Relaxed crystal structures

V2PN (P63/mmc), relaxed in r2SCAN:
{"group": "P6_3/mmc", "cell": {"a": 3.045, "c": 10.98}, "sites": [["V", "4f", "1/3", "2/3", 0.5939], ["N", "2a", 0, 0, 0], ["P", "2c", "1/3", "2/3", 0.25]]}

V2BS (P63/mmc), relaxed in r2SCAN:
{"group": "P6_3/mmc", "cell": {"a": 3.154, "c": 10.693}, "sites": [["V", "4f", "1/3", "2/3", 0.6021], ["B", "2a", 0, 0, 0], ["S", "2c", "1/3", "2/3", 0.25]]}

TaVC2 (P63/mmc), relaxed in r2SCAN:
{"group": "P6_3/mmc", "cell": {"a": 3.02, "c": 10.138}, "sites": [["C", "4f", "1/3", "2/3", 0.6147], ["V", "2a", 0, 0, 0], ["Ta", "2c", "1/3", "2/3", 0.25]]}

V2SnC (P63/mmc), relaxed in PBEsol:
{"group": "P6_3/mmc", "cell": {"a": 3.079, "c": 12.824}, "sites": [["V", "4f", "1/3", "2/3", 0.5769], ["C", "2a", 0, 0, 0], ["Sn", "2c", "1/3", "2/3", 0.25]]}
